Relaxed structures: Fm-3m NaI(110) on P-4m2 InGaSb2(100) [zincblende (110)]

1 cell of NaI(110) on 1 of InGaSb2(100), with [1-10] along [010]; the film is strained by +0.1% and −1.5% in the plane and +0.8% along its normal. The learned potential PET-MAD placed the film on the substrate, for up to three pairs of terminations. DFT then relaxed up to 6 Å on each side of the interface, with the rest of the substrate held and the rest of the film rigid, and the same atoms of each slab alone.

The interface (5 Ga, 8 I, 5 In, 8 Na and 10 Sb atoms), relaxed in r2SCAN+rVV10:
36
Lattice="4.4447 0 0 0 6.3882 0 0 0 51.84" pbc="T T F"
Sb 4.442 1.559 6.594
Ga 2.219 2.757 7.454
In 0.003 0.079 9.027
Sb 2.222 4.736 9.187
Sb 0 1.708 11.354
Ga 2.222 3.194 11.354
In 0 0 13.577
Sb 2.222 4.681 13.577
Sb 0 1.708 15.799
Ga 2.222 3.194 15.799
In 0 0 18.021
Sb 2.222 4.681 18.021
Sb 0 1.708 20.244
Ga 2.222 3.194 20.244
In 4.438 0.004 22.466
Sb 2.216 4.686 22.458
Sb 4.433 1.765 24.664
Ga 2.211 3.249 24.705
In 4.426 6.162 26.586
Sb 2.204 4.512 27.018
I 4.415 1.031 29.378
Na 4.417 4.139 29.434
Na 2.19 0.974 31.605
I 2.19 4.178 31.674
I 4.409 0.994 33.902
Na 4.409 4.188 33.916
Na 2.186 0.997 36.187
I 2.186 4.191 36.187
I 4.408 0.997 38.461
Na 4.408 4.191 38.461
Na 2.186 0.997 40.734
I 2.186 4.191 40.734
I 4.407 0.999 42.969
Na 4.412 4.194 43.098
Na 2.182 1.003 45.059
I 2.188 4.193 45.312

The strained slab of Fm-3m NaI(110) alone (8 I and 8 Na atoms), relaxed in r2SCAN+rVV10:
16
Lattice="4.4447 0 0 0 6.3882 0 0 0 30.24" pbc="T T F"
I 4.401 1.006 7.138
Na 4.397 4.202 7.413
Na 2.179 1.005 9.345
I 2.176 4.2 9.504
I 4.4 1.004 11.704
Na 4.399 4.198 11.757
Na 2.179 1.005 13.977
I 2.179 4.199 13.977
I 4.401 1.005 16.251
Na 4.401 4.199 16.251
Na 2.179 1.005 18.524
I 2.179 4.199 18.524
I 4.4 1.007 20.759
Na 4.405 4.202 20.887
Na 2.175 1.011 22.849
I 2.18 4.201 23.102

The interface (5 Ga, 8 I, 5 In, 8 Na and 10 Sb atoms), relaxed in r2SCAN+rVV10:
36
Lattice="4.4447 0 0 0 6.3882 0 0 0 51.84" pbc="T T F"
Sb 2.215 4.46 6.687
In 4.438 5.939 7.438
Sb 0.003 1.752 9.129
Ga 2.228 3.246 9.069
In 0 0 11.347
Sb 2.222 4.681 11.347
Sb 0 1.708 13.569
Ga 2.222 3.194 13.569
In 0 0 15.791
Sb 2.222 4.681 15.791
Sb 0 1.708 18.014
Ga 2.222 3.194 18.014
In 0 0 20.236
Sb 2.222 4.681 20.236
Ga 2.22 3.176 22.427
Sb 4.442 1.689 22.488
Sb 2.217 4.723 24.603
In 4.439 0.034 24.772
Ga 2.216 2.968 26.561
Sb 4.439 1.571 27.112
I 2.217 4.444 29.128
Na 2.218 1.167 29.436
Na 4.44 4.353 31.416
I 4.442 1.167 31.628
Na 2.222 1.168 33.844
I 2.221 4.362 33.773
I 0 1.166 36.087
Na 0 4.361 36.087
Na 2.222 1.166 38.361
I 2.222 4.361 38.361
I 0 1.166 40.635
Na 0 4.361 40.635
I 2.221 4.362 42.869
Na 2.227 1.169 42.998
Na 4.442 4.366 44.959
I 0.002 1.168 45.212
